Relaxed structures from a DFT study of Ru on Sc's site at the superlattice intrinsic stacking fault on (111) in Al3Sc (Pm-3m)

They can include metastable forms and reference structures, such as a clean host or a free molecule. Learned potentials proposed many of the starting structures, and made any amorphous part.

A guest at one site (Al90RuSc29), relaxed in r2SCAN:
120
Lattice="8.6692 -5.0052 0 0 10.0104 0 -2.8897 -1.6684 23.5511" pbc="T T T"
Sc 5.77 -3.338 1.212
Al 1.433 -0.839 1.211
Al 4.323 -0.835 1.214
Al 7.218 -0.836 1.213
Al -0.013 1.665 1.211
Sc 2.873 1.662 1.226
Al 5.767 1.667 1.19
Al 1.435 4.166 1.214
Al 4.325 4.166 1.19
Al 7.209 4.166 1.181
Sc -0.008 6.671 1.212
Al 2.883 6.674 1.213
Sc 5.771 3.335 3.543
Al 7.218 -4.175 3.574
Sc 2.882 -1.671 3.571
Al 5.772 -1.67 3.581
Al 1.433 0.831 3.579
Al 4.33 0.832 3.577
Al 7.217 0.834 3.576
Sc -0.009 3.336 3.571
Al 2.883 3.339 3.577
Al 1.437 5.839 3.581
Al 4.328 5.838 3.576
Al -0.009 8.343 3.574
Al 4.332 -2.502 5.937
Al 7.22 -2.502 5.936
Al 2.885 -0.001 5.937
Al 1.439 2.504 5.937
Al 4.331 2.504 5.932
Al 7.22 2.504 5.933
Al -0.004 5.007 5.937
Al 5.776 5.006 5.933
Al 1.44 7.509 5.936
Sc -0.004 0.001 5.953
Sc 5.775 -0.001 5.953
Sc 2.884 5.007 5.953
Sc 5.78 -3.334 8.302
Al 1.451 -0.834 8.292
Al 4.328 -0.835 8.294
Al 7.231 -0.834 8.292
Al 0.001 1.679 8.292
Sc 2.891 1.673 8.295
Al 5.78 1.68 8.292
Al 1.438 4.171 8.294
Al 4.342 4.171 8.292
Al 7.218 4.171 8.295
Sc 0 6.678 8.302
Al 2.89 6.684 8.292
Al 7.299 -4.207 10.638
Al 5.781 -1.581 10.639
Al 1.382 0.801 10.638
Al 4.405 0.8 10.636
Al 7.156 0.799 10.639
Al 2.892 3.419 10.636
Al 1.519 5.802 10.639
Al 4.267 5.802 10.639
Al 0.003 8.43 10.638
Sc 2.895 -1.665 10.656
Sc 0.003 3.344 10.656
Sc 5.784 3.342 10.659
Al 2.896 -3.409 12.99
Sc 5.786 -3.331 12.968
Al -1.365 -0.785 12.983
Al 1.384 -0.785 12.988
Al 4.41 -0.788 12.987
Al 0.01 1.596 12.988
Al 5.786 1.591 12.986
Sc 2.895 1.675 12.975
Al -1.507 4.218 12.99
Al 1.52 4.218 12.987
Al 4.268 4.22 12.986
Sc 0.006 6.681 12.968
Al 4.349 -4.149 15.327
Al 0.008 -1.667 15.329
Sc 2.896 -1.652 15.335
Al 5.791 -1.667 15.333
Al -1.442 0.846 15.329
Al 1.463 0.848 15.345
Al 4.34 0.847 15.333
Sc 0.015 3.339 15.335
Al 2.901 3.34 15.333
Sc 5.792 3.347 15.319
Al -1.421 5.846 15.327
Al 1.448 5.854 15.333
Al 4.37 2.526 17.644
Al 5.788 -4.996 17.695
Al 1.463 -2.479 17.712
Al 4.333 -2.471 17.704
Sc -0.02 -0.008 17.663
Al 2.896 0.045 17.709
Sc 5.818 -0.002 17.669
Al -1.418 2.512 17.712
Al 1.484 2.49 17.709
Al 0.023 4.993 17.704
Sc 2.904 5.045 17.669
Al -1.436 7.516 17.695
Ru 3.084 1.784 19.619
Al 2.89 -3.34 20.044
Sc 5.775 -3.329 20.047
Al -1.437 -0.826 20.042
Al 5.712 1.692 20.039
Al 4.319 4.105 20.039
Al -1.45 4.178 20.044
Sc 0.001 6.671 20.047
Al 1.502 -0.736 20.059
Al 4.266 -0.729 20.051
Al 0.111 1.674 20.059
Al 1.499 4.064 20.051
Al 4.262 0.863 22.324
Al 2.876 3.265 22.324
Al 4.324 -4.197 22.381
Al 0.01 -1.655 22.392
Sc 2.881 -1.722 22.419
Al 5.753 -1.647 22.381
Al -1.431 0.841 22.392
Al 1.469 0.851 22.361
Sc -0.053 3.361 22.419
Sc 5.817 3.362 22.415
Al -1.475 5.848 22.381
Al 1.447 5.811 22.381

A guest at one site (Al90RuSc29), relaxed in r2SCAN:
120
Lattice="8.6692 -5.0052 0 0 10.0104 0 -2.8897 -1.6684 23.5511" pbc="T T T"
Sc 5.759 -3.319 1.207
Al 1.445 -0.828 1.223
Al 4.324 -0.833 1.187
Al 7.236 -0.841 1.188
Al 0.003 1.67 1.223
Sc 2.915 1.686 1.209
Al 5.787 1.686 1.189
Al 1.438 4.166 1.187
Al 4.351 4.173 1.189
Al 7.23 4.178 1.22
Sc 0.002 6.652 1.207
Al 2.887 6.692 1.188
Al 7.223 -4.165 3.568
Sc 2.89 -1.662 3.563
Al 5.776 -1.66 3.565
Al 1.451 0.841 3.566
Al 4.343 0.841 3.567
Al 7.226 0.833 3.564
Sc 0.003 3.339 3.563
Al 2.897 3.345 3.567
Sc 5.783 3.342 3.562
Al 1.448 5.837 3.565
Al 4.332 5.846 3.564
Al 0.002 8.343 3.568
Al 4.335 -2.496 5.925
Al 7.229 -2.497 5.925
Sc 0.003 0.005 5.937
Al 2.893 0.001 5.925
Sc 5.782 0.004 5.939
Al 1.445 2.51 5.925
Al 4.339 2.509 5.923
Al 7.225 2.509 5.925
Al 0.003 5.007 5.925
Sc 2.892 5.01 5.939
Al 5.782 5.007 5.925
Al 1.45 7.514 5.925
Sc 5.784 -3.331 8.283
Al 1.458 -0.835 8.28
Al 4.331 -0.833 8.284
Al 7.237 -0.831 8.281
Al 0.003 1.685 8.28
Sc 2.893 1.674 8.285
Al 5.782 1.681 8.28
Al 1.441 4.173 8.284
Al 4.344 4.171 8.28
Al 7.217 4.17 8.281
Sc 0.005 6.679 8.283
Al 2.896 6.688 8.281
Al 7.296 -4.208 10.623
Sc 2.892 -1.664 10.65
Al 5.781 -1.581 10.623
Al 1.376 0.797 10.624
Al 4.409 0.798 10.622
Al 7.155 0.799 10.623
Sc 0.002 3.342 10.65
Sc 5.782 3.342 10.644
Al 2.893 3.424 10.622
Al 1.519 5.802 10.623
Al 4.267 5.802 10.623
Al 0.001 8.428 10.623
Sc 5.781 -3.33 12.947
Sc 2.888 1.67 12.945
Sc 0.003 6.676 12.947
Al 2.893 -3.417 12.975
Al -1.381 -0.794 12.978
Al 1.373 -0.79 12.975
Al 4.408 -0.787 12.974
Al 0 1.589 12.975
Al 5.782 1.599 12.978
Al -1.515 4.219 12.975
Al 1.519 4.216 12.974
Al 4.273 4.213 12.978
Al 4.345 -4.164 15.315
Al -0.003 -1.675 15.318
Sc 2.89 -1.665 15.315
Al 5.78 -1.673 15.311
Al -1.455 0.84 15.318
Al 1.455 0.843 15.31
Al 4.328 0.845 15.318
Sc 0 3.34 15.315
Al 2.893 3.331 15.318
Sc 5.779 3.34 15.347
Al 1.439 5.847 15.311
Al -1.436 5.85 15.315
Al 5.782 -5.002 17.697
Al 1.444 -2.495 17.675
Al 4.336 -2.503 17.674
Sc 0.008 0.008 17.656
Al 2.896 0.008 17.673
Sc 5.782 0 17.654
Al -1.442 2.503 17.675
Al 1.453 2.509 17.673
Al 4.339 2.508 17.698
Al -0.002 5.012 17.674
Sc 2.888 5.012 17.654
Al -1.444 7.514 17.697
Sc 5.783 -3.278 20.022
Sc 2.848 1.648 20.021
Sc 0.05 6.652 20.022
Al 2.914 -3.352 20.053
Al -1.494 -0.859 20.094
Al 1.421 -0.835 20.052
Al 4.344 -0.802 20.054
Al -0.015 1.653 20.052
Al 5.783 1.733 20.091
Al 4.39 4.147 20.091
Al -1.449 4.204 20.053
Al 1.474 4.168 20.054
Al 4.406 -4.257 22.39
Al -0.109 -1.676 22.391
Sc 2.894 -1.664 22.393
Al 5.783 -1.656 22.394
Al -1.509 0.749 22.391
Al 1.443 0.837 22.395
Al 4.386 0.944 22.39
Sc 0.004 3.343 22.393
Al 3.008 3.332 22.39
Al 1.455 5.841 22.394
Al -1.487 5.949 22.39
Ru 5.789 3.345 22.88

A guest at one site (Al90RuSc29), relaxed in r2SCAN:
120
Lattice="8.6692 -5.0052 0 0 10.0104 0 -2.8897 -1.6684 23.5511" pbc="T T T"
Sc 5.774 -3.333 1.206
Al 1.439 -0.83 1.202
Al 4.328 -0.831 1.2
Al 7.219 -0.831 1.201
Al -0.006 1.672 1.202
Sc 2.884 1.672 1.2
Al 5.774 1.672 1.201
Al 1.439 4.175 1.2
Al 4.329 4.176 1.201
Al 7.218 4.175 1.199
Sc -0.006 6.678 1.206
Al 2.884 6.679 1.201
Al 7.221 -4.168 3.569
Sc 2.884 -1.666 3.559
Al 5.772 -1.663 3.569
Al 1.44 0.839 3.562
Al 4.328 0.837 3.564
Al 7.218 0.839 3.569
Sc -0.007 3.342 3.559
Al 2.883 3.341 3.564
Sc 5.775 3.341 3.559
Al 1.44 5.841 3.569
Al 4.33 5.842 3.569
Al -0.005 8.348 3.569
Al 4.328 -2.5 5.939
Al 7.219 -2.496 5.938
Sc -0.001 0.007 5.933
Al 2.883 -0.004 5.921
Sc 5.767 0.009 5.934
Al 1.432 2.509 5.921
Al 4.335 2.51 5.921
Al 7.219 2.511 5.939
Al -0.008 5.009 5.939
Sc 2.885 5.001 5.935
Al 5.778 5.007 5.939
Al 1.442 7.51 5.938
Sc 5.775 -3.332 8.342
Al 1.457 -0.833 8.278
Al 4.311 -0.834 8.281
Al 7.2 -0.818 8.273
Al 0.001 1.689 8.278
Sc 2.886 1.673 8.285
Al 5.769 1.69 8.279
Al 1.427 4.161 8.281
Al 4.342 4.162 8.279
Al 7.241 4.188 8.276
Sc -0.004 6.678 8.342
Al 2.886 6.655 8.273
Sc 2.883 -1.761 10.622
Sc -0.09 3.388 10.622
Sc 5.855 3.388 10.621
Al 7.358 -4.183 10.661
Al 0.051 -1.536 10.661
Al 5.714 -1.535 10.663
Al 7.077 0.825 10.663
Al 1.485 0.864 10.707
Al 4.279 0.865 10.711
Al 2.883 3.283 10.711
Al 1.521 5.727 10.663
Al 4.247 5.727 10.663
Sc 5.773 -3.333 12.925
Sc -0.006 6.677 12.925
Al 2.885 -3.498 12.972
Al -1.31 -0.749 12.97
Al 1.467 -0.712 12.962
Al 4.303 -0.713 12.963
Al 7.076 -0.748 12.972
Al 0.111 1.637 12.962
Al 5.661 1.635 12.965
Al 1.528 4.094 12.963
Al 4.241 4.096 12.965
Ru 2.894 1.678 13.379
Al 4.332 -4.186 15.284
Al 0.012 -1.656 15.284
Sc 2.884 -1.705 15.31
Al 5.756 -1.657 15.285
Al -1.435 0.849 15.284
Al 1.451 0.845 15.305
Al 4.319 0.845 15.311
Al 2.885 3.329 15.311
Sc -0.041 3.36 15.31
Sc 5.81 3.361 15.312
Al 1.437 5.824 15.285
Al -1.465 5.855 15.283
Sc 0.001 0.008 17.649
Sc 5.77 0.007 17.649
Sc 2.885 5.004 17.649
Al 5.782 -4.996 17.665
Al 1.438 -2.507 17.665
Al 4.331 -2.508 17.664
Al 2.885 0.003 17.66
Al -1.458 2.51 17.665
Al 1.439 2.508 17.66
Al 4.331 2.508 17.66
Al -0.012 5.016 17.664
Al -1.442 7.517 17.665
Al 2.886 -3.334 20.024
Sc 5.776 -3.332 20.028
Al -1.448 -0.829 20.025
Al 1.438 -0.829 20.025
Al 4.33 -0.829 20.026
Al -0.005 1.671 20.025
Sc 2.885 1.673 20.023
Al 5.775 1.671 20.025
Al -1.451 4.177 20.024
Al 1.441 4.176 20.025
Al 4.329 4.176 20.025
Sc -0.004 6.679 20.028
Al 4.33 -4.166 22.391
Al -0.005 -1.665 22.389
Sc 2.886 -1.664 22.388
Al 5.775 -1.664 22.39
Al -1.45 0.839 22.389
Al 1.439 0.838 22.388
Al 4.332 0.838 22.388
Sc -0.005 3.342 22.388
Al 2.885 3.343 22.388
Sc 5.774 3.341 22.388
Al -1.449 5.844 22.391
Al 1.441 5.844 22.39

A guest at one site (Al90RuSc29), relaxed in r2SCAN:
120
Lattice="8.6692 -5.0052 0 0 10.0104 0 -2.8897 -1.6684 23.5511" pbc="T T T"
Sc 5.781 -3.332 1.212
Al 1.448 -0.831 1.213
Al 4.337 -0.83 1.213
Al 7.227 -0.828 1.213
Al 0.001 1.675 1.213
Sc 2.889 1.672 1.211
Al 5.779 1.671 1.214
Al 1.446 4.177 1.213
Al 4.333 4.175 1.214
Al 7.224 4.175 1.211
Sc 0.002 6.678 1.212
Al 2.893 6.678 1.213
Al 7.226 -4.166 3.574
Sc 2.891 -1.664 3.575
Al 5.781 -1.663 3.575
Al 1.447 0.839 3.574
Al 4.336 0.838 3.575
Al 7.225 0.839 3.574
Sc 0.001 3.341 3.575
Al 2.891 3.342 3.575
Sc 5.781 3.341 3.575
Al 1.447 5.843 3.575
Al 4.336 5.843 3.574
Al 0.002 8.347 3.575
Al 4.335 -2.496 5.94
Al 7.229 -2.497 5.939
Sc 0.004 0.006 5.949
Al 2.892 0.003 5.939
Sc 5.781 0.003 5.948
Al 1.445 2.508 5.939
Al 4.34 2.509 5.935
Al 7.223 2.508 5.936
Al 0.002 5.008 5.94
Sc 2.891 5.01 5.947
Al 5.781 5.006 5.935
Al 1.449 7.514 5.939
Sc 5.783 -3.333 8.298
Al 1.453 -0.834 8.306
Al 4.33 -0.831 8.309
Al 7.235 -0.831 8.306
Al 0.002 1.68 8.306
Sc 2.894 1.674 8.297
Al 5.783 1.678 8.284
Al 1.443 4.171 8.309
Al 4.342 4.174 8.284
Al 7.223 4.173 8.287
Sc 0.003 6.68 8.298
Al 2.895 6.686 8.306
Al 7.295 -4.216 10.626
Al 5.781 -1.557 10.631
Al 1.356 0.786 10.632
Al 4.412 0.802 10.626
Al 7.151 0.802 10.626
Sc 5.781 3.341 10.649
Al 2.898 3.424 10.626
Al 1.54 5.79 10.631
Al 4.267 5.796 10.626
Al -0.006 8.431 10.626
Sc 2.892 -1.663 10.695
Sc 0.003 3.341 10.695
Sc 5.781 -3.265 12.916
Sc 2.833 1.639 12.915
Sc 0.059 6.644 12.916
Al 2.929 -3.444 13.007
Al -1.486 -0.855 13.034
Al 1.332 -0.805 13.006
Al 4.413 -0.742 13.007
Al -0.034 1.561 13.006
Al 5.782 1.722 13.032
Al 1.562 4.198 13.007
Al 4.379 4.152 13.032
Al -1.522 4.264 13.007
Al 4.417 -4.257 15.308
Al -0.118 -1.687 15.311
Sc 2.89 -1.665 15.307
Al 5.779 -1.668 15.318
Al -1.524 0.747 15.311
Al 1.449 0.84 15.315
Al 4.378 0.956 15.31
Sc 0 3.34 15.307
Al 3.014 3.319 15.31
Al 1.442 5.845 15.318
Al -1.482 5.96 15.308
Ru 5.796 3.354 15.812
Al 5.781 -4.997 17.706
Al 1.429 -2.5 17.659
Al 4.348 -2.509 17.658
Sc 0.022 0.017 17.663
Al 2.897 0.023 17.657
Sc 5.782 -0.017 17.666
Al -1.454 2.495 17.659
Al 1.465 2.504 17.657
Al 4.34 2.51 17.701
Al -0.003 5.027 17.658
Sc 2.872 5.022 17.665
Al -1.441 7.512 17.705
Al 2.885 -3.329 20.037
Sc 5.781 -3.333 20.041
Al -1.438 -0.826 20.041
Al 1.449 -0.823 20.036
Al 4.337 -0.834 20.037
Al 0.008 1.672 20.037
Sc 2.895 1.675 20.042
Al 5.783 1.669 20.04
Al -1.444 4.17 20.037
Al 1.443 4.18 20.037
Al 4.333 4.18 20.04
Sc 0 6.679 20.041
Al 4.338 -4.165 22.403
Al 0.002 -1.663 22.401
Sc 2.892 -1.662 22.399
Al 5.782 -1.664 22.4
Al -1.442 0.84 22.401
Al 1.446 0.839 22.399
Al 4.337 0.839 22.401
Sc 0.004 3.341 22.399
Al 2.892 3.343 22.401
Sc 5.782 3.342 22.401
Al -1.441 5.845 22.403
Al 1.447 5.845 22.4

A guest at one site (Al90RuSc29), relaxed in r2SCAN:
120
Lattice="8.6692 -5.0052 0 0 10.0104 0 -2.8897 -1.6684 23.5511" pbc="T T T"
Sc 5.784 -3.33 1.214
Al 1.449 -0.827 1.215
Al 4.339 -0.826 1.216
Al 7.228 -0.827 1.221
Al 0.005 1.675 1.215
Sc 2.894 1.675 1.192
Al 5.784 1.675 1.217
Al 1.45 4.177 1.216
Al 4.339 4.178 1.217
Al 7.227 4.177 1.219
Sc 0.004 6.68 1.214
Al 2.894 6.679 1.221
Al 7.23 -4.167 3.578
Sc 2.893 -1.663 3.577
Al 5.783 -1.658 3.577
Al 1.448 0.84 3.573
Al 4.339 0.838 3.573
Al 7.225 0.839 3.576
Sc 0.003 3.344 3.577
Al 2.892 3.345 3.573
Sc 5.783 3.343 3.577
Al 1.452 5.844 3.577
Al 4.336 5.844 3.576
Al 0.003 8.352 3.578
Al 4.335 -2.496 5.938
Al 7.228 -2.495 5.934
Al 2.893 0.004 5.937
Al 1.447 2.51 5.937
Al 4.339 2.509 5.937
Al 7.225 2.509 5.936
Al 0.002 5.009 5.938
Al 5.782 5.008 5.936
Al 1.45 7.514 5.934
Sc 0.003 0.006 5.951
Sc 5.781 0.005 5.95
Sc 2.891 5.01 5.95
Sc 5.785 -3.33 8.297
Al 1.459 -0.832 8.291
Al 4.332 -0.831 8.295
Al 7.234 -0.83 8.292
Al 0.005 1.686 8.291
Sc 2.894 1.675 8.298
Al 5.783 1.682 8.291
Al 1.442 4.174 8.295
Al 4.344 4.173 8.291
Al 7.218 4.172 8.292
Sc 0.005 6.681 8.297
Al 2.894 6.686 8.292
Al 7.297 -4.208 10.631
Al 5.779 -1.578 10.634
Al 1.376 0.798 10.632
Al 4.408 0.8 10.636
Al 7.154 0.798 10.635
Al 2.893 3.424 10.636
Al 1.519 5.8 10.634
Al 4.264 5.803 10.635
Al 0.001 8.43 10.631
Sc 2.89 -1.662 10.66
Sc 0.001 3.34 10.66
Sc 5.784 3.344 10.657
Al 2.897 -3.419 12.984
Sc 5.783 -3.332 12.957
Al -1.381 -0.793 12.974
Al 1.379 -0.792 12.978
Al 4.411 -0.789 12.984
Al 0 1.597 12.978
Al 5.776 1.591 12.984
Sc 2.885 1.67 12.961
Al -1.516 4.225 12.984
Al 1.519 4.221 12.984
Al 4.262 4.213 12.984
Sc 0.002 6.681 12.957
Al 4.353 -4.158 15.34
Al 0.001 -1.682 15.289
Sc 2.91 -1.677 15.317
Al 5.78 -1.681 15.342
Al -1.459 0.848 15.289
Al 1.45 0.842 15.302
Al 4.314 0.846 15.344
Al 2.887 3.319 15.344
Sc 5.759 3.329 15.321
Sc -0.001 3.364 15.317
Al -1.428 5.856 15.34
Al 1.431 5.853 15.342
Ru -0.033 -0.015 17.132
Al 5.9 -4.987 17.686
Al 4.335 -2.493 17.681
Al 1.379 -2.399 17.687
Al 2.769 0.016 17.687
Sc 5.785 0.007 17.669
Al -1.392 2.4 17.687
Al 1.395 2.396 17.687
Al 4.338 2.509 17.682
Al 0.005 5.007 17.681
Sc 2.895 5.013 17.669
Al -1.372 7.61 17.686
Al 2.876 -3.312 20.023
Al -1.385 -0.795 19.988
Al 1.401 -0.796 19.993
Al 4.315 -0.82 20.023
Al 0.007 1.617 19.993
Al 5.803 1.692 20.022
Al -1.434 4.153 20.023
Al 1.444 4.153 20.023
Al 4.363 4.186 20.022
Sc 5.741 -3.304 20.059
Sc 2.937 1.7 20.06
Sc 0.006 6.63 20.059
Al 4.341 -4.167 22.403
Al 0.006 -1.661 22.384
Sc 2.9 -1.663 22.41
Al 5.788 -1.658 22.402
Al -1.439 0.842 22.384
Al 1.452 0.842 22.388
Al 4.338 0.839 22.404
Sc 0.007 3.349 22.41
Al 2.892 3.344 22.404
Sc 5.781 3.342 22.406
Al -1.442 5.849 22.403
Al 1.454 5.848 22.402

A guest at one site (Al90RuSc29), relaxed in r2SCAN:
120
Lattice="8.6692 -5.0052 0 0 10.0104 0 -2.8897 -1.6684 23.5511" pbc="T T T"
Sc 5.784 -3.309 1.225
Al 1.45 -0.814 1.209
Al 4.339 -0.808 1.201
Al 7.231 -0.81 1.202
Al 0.005 1.689 1.214
Sc 2.896 1.692 1.202
Al 5.785 1.7 1.168
Al 1.45 4.19 1.208
Al 4.345 4.194 1.182
Al 7.225 4.195 1.18
Sc 0.003 6.697 1.201
Al 2.896 6.696 1.214
Sc 5.785 3.357 3.536
Al 7.233 -4.155 3.575
Sc 2.895 -1.65 3.565
Al 5.785 -1.646 3.577
Al 1.45 0.852 3.574
Al 4.342 0.854 3.566
Al 7.229 0.855 3.567
Sc 0.004 3.357 3.566
Al 2.896 3.358 3.57
Al 1.449 5.857 3.577
Al 4.338 5.856 3.575
Al 0.004 8.362 3.57
Al 4.34 -2.489 5.935
Al 7.231 -2.489 5.934
Al 2.895 0.012 5.933
Sc 5.785 0.013 5.948
Al 1.449 2.516 5.933
Al 4.341 2.517 5.927
Al 7.23 2.516 5.928
Al 0.006 5.02 5.934
Al 5.785 5.018 5.93
Al 1.449 7.521 5.933
Sc 0.008 0.015 5.952
Sc 2.894 5.019 5.951
Sc 5.787 -3.329 8.301
Al 1.459 -0.829 8.29
Al 4.335 -0.829 8.292
Al 7.237 -0.829 8.291
Al 0.008 1.685 8.291
Sc 2.899 1.677 8.293
Al 5.787 1.685 8.29
Al 1.445 4.176 8.293
Al 4.349 4.176 8.291
Al 7.225 4.175 8.293
Sc 0.006 6.683 8.301
Al 2.897 6.69 8.291
Al 7.304 -4.21 10.641
Al 5.784 -1.584 10.641
Al 1.387 0.8 10.64
Al 4.406 0.799 10.638
Al 7.158 0.797 10.641
Al 2.896 3.414 10.64
Al 1.521 5.799 10.641
Al 4.272 5.799 10.641
Al 0.008 8.427 10.641
Sc 2.897 -1.667 10.657
Sc 0.005 3.341 10.655
Sc 5.788 3.34 10.655
Al 2.898 -3.424 12.987
Sc 5.788 -3.342 12.973
Al -1.371 -0.798 12.989
Al 1.38 -0.794 12.989
Al 4.413 -0.796 12.989
Al 0.009 1.586 12.99
Al 5.785 1.586 12.991
Sc 2.896 1.668 12.988
Al -1.505 4.208 12.993
Al 1.519 4.204 12.991
Al 4.272 4.204 12.992
Sc 0.005 6.67 12.972
Al 4.351 -4.175 15.33
Al -0.004 -1.687 15.333
Sc 2.895 -1.684 15.324
Al 5.796 -1.689 15.333
Al -1.441 0.828 15.339
Al 1.463 0.827 15.346
Al 4.33 0.826 15.346
Sc 0.018 3.326 15.341
Sc 5.774 3.327 15.341
Al -1.432 5.834 15.337
Al 1.443 5.834 15.332
Al 2.896 3.312 15.363
Al 5.779 -5.023 17.711
Al 1.446 -2.51 17.694
Al 4.352 -2.513 17.691
Sc -0.019 -0.028 17.67
Al 2.899 -0.044 17.657
Sc 5.815 -0.027 17.672
Al -1.403 2.492 17.707
Al 0.018 4.987 17.711
Sc 2.898 5.037 17.662
Al -1.466 7.497 17.703
Al 1.511 2.473 17.759
Al 4.29 2.474 17.753
Ru 2.941 1.305 19.734
Al 2.898 -3.345 20.04
Sc 5.798 -3.325 20.046
Al -1.435 -0.823 20.045
Al 1.485 -0.814 20.031
Al 4.32 -0.828 20.032
Al 0.135 1.684 20.05
Al 5.672 1.68 20.05
Al -1.437 4.182 20.045
Sc -0.002 6.687 20.045
Al 1.502 4.109 20.061
Al 4.288 4.104 20.059
Al 1.512 0.904 22.3
Al 4.285 0.905 22.298
Al 4.339 -4.172 22.392
Sc 2.898 -1.694 22.4
Al 0.025 -1.634 22.379
Al 5.771 -1.635 22.377
Al -1.407 0.861 22.379
Al 2.897 3.333 22.351
Sc -0.034 3.387 22.418
Sc 5.83 3.387 22.418
Al 1.456 5.84 22.391
Al -1.467 5.867 22.378

A guest at one site (Al90RuSc29), relaxed in r2SCAN:
120
Lattice="8.6692 -5.0052 0 0 10.0104 0 -2.8897 -1.6684 23.5511" pbc="T T T"
Sc 5.754 -3.313 1.206
Al 1.412 -0.812 1.186
Al 4.307 -0.828 1.187
Al 7.222 -0.826 1.197
Sc 2.908 1.694 1.209
Al 5.782 1.691 1.186
Al 1.44 4.179 1.195
Al 4.353 4.178 1.191
Al 7.243 4.189 1.194
Sc -0.004 6.652 1.212
Al 2.879 6.699 1.184
Al -0.003 1.708 1.251
Al 7.218 -4.158 3.569
Sc 2.878 -1.656 3.557
Al 5.766 -1.653 3.566
Al 1.443 0.848 3.565
Al 4.334 0.845 3.564
Al 7.219 0.841 3.567
Sc 5.781 3.347 3.558
Sc -0.003 3.351 3.57
Al 2.896 3.352 3.569
Al 1.444 5.846 3.567
Al 4.328 5.851 3.562
Al -0.004 8.353 3.556
Al 4.329 -2.494 5.924
Al 7.223 -2.495 5.926
Sc -0.002 0.006 5.935
Al 2.888 0.003 5.925
Sc 5.776 0.006 5.939
Al 1.441 2.511 5.927
Al 4.335 2.511 5.923
Al 7.218 2.512 5.925
Al -0.003 5.01 5.929
Sc 2.887 5.013 5.94
Al 5.777 5.009 5.925
Al 1.446 7.517 5.926
Sc 5.779 -3.333 8.284
Al 1.454 -0.837 8.281
Al 4.327 -0.835 8.285
Al 7.232 -0.833 8.283
Al -0.001 1.684 8.282
Sc 2.889 1.672 8.285
Al 5.777 1.68 8.28
Al 1.437 4.171 8.286
Al 4.339 4.17 8.281
Al 7.212 4.168 8.282
Sc 0 6.678 8.284
Al 2.891 6.686 8.282
Al 7.292 -4.213 10.625
Al 5.777 -1.587 10.625
Al 1.372 0.792 10.625
Al 4.406 0.793 10.624
Al 7.151 0.794 10.624
Sc 5.779 3.337 10.645
Al 2.889 3.419 10.624
Al 1.516 5.796 10.624
Al 4.263 5.797 10.625
Al -0.003 8.423 10.624
Sc 2.889 -1.669 10.651
Sc -0.001 3.336 10.652
Sc 2.884 1.661 12.947
Sc 0.001 6.667 12.949
Al 2.89 -3.426 12.978
Sc 5.778 -3.34 12.951
Al -1.384 -0.803 12.981
Al 1.371 -0.799 12.977
Al 4.404 -0.796 12.976
Al -0.003 1.58 12.977
Al 5.779 1.591 12.98
Al -1.518 4.21 12.978
Al 1.516 4.207 12.977
Al 4.27 4.204 12.982
Al 4.342 -4.177 15.321
Al -0.005 -1.688 15.322
Sc 2.887 -1.678 15.319
Al 5.778 -1.686 15.313
Al -1.457 0.827 15.323
Al 1.452 0.831 15.313
Al 4.324 0.832 15.319
Sc -0.002 3.327 15.319
Al 2.89 3.319 15.322
Al -1.438 5.838 15.316
Al 1.437 5.834 15.314
Sc 5.776 3.326 15.352
Sc 5.779 -0.017 17.65
Al 5.78 -5.021 17.707
Al 1.441 -2.51 17.678
Al 4.333 -2.519 17.681
Sc 0.004 -0.009 17.663
Al 2.893 -0.006 17.673
Al -1.444 2.487 17.681
Al 1.45 2.494 17.677
Al 4.337 2.491 17.702
Al -0.004 4.998 17.674
Sc 2.889 4.995 17.665
Al -1.447 7.496 17.699
Sc 5.78 -3.293 20.029
Sc 2.846 1.632 20.023
Al -1.451 4.188 20.05
Sc 0.045 6.637 20.024
Al 2.91 -3.365 20.059
Al -1.501 -0.884 20.113
Al 1.416 -0.848 20.057
Al 4.339 -0.818 20.051
Al -0.019 1.64 20.057
Al 5.781 1.698 20.079
Al 4.394 4.121 20.117
Al 1.473 4.155 20.06
Al 4.386 -4.223 22.402
Al -0.126 -1.68 22.392
Sc 2.885 -1.673 22.395
Al 5.778 -1.66 22.396
Al -1.503 0.777 22.401
Al 1.44 0.829 22.396
Al 4.388 0.931 22.384
Sc 0.004 3.332 22.396
Al 3.008 3.328 22.394
Al 1.448 5.834 22.395
Al -1.497 5.936 22.383
Ru 5.749 -6.47 22.846
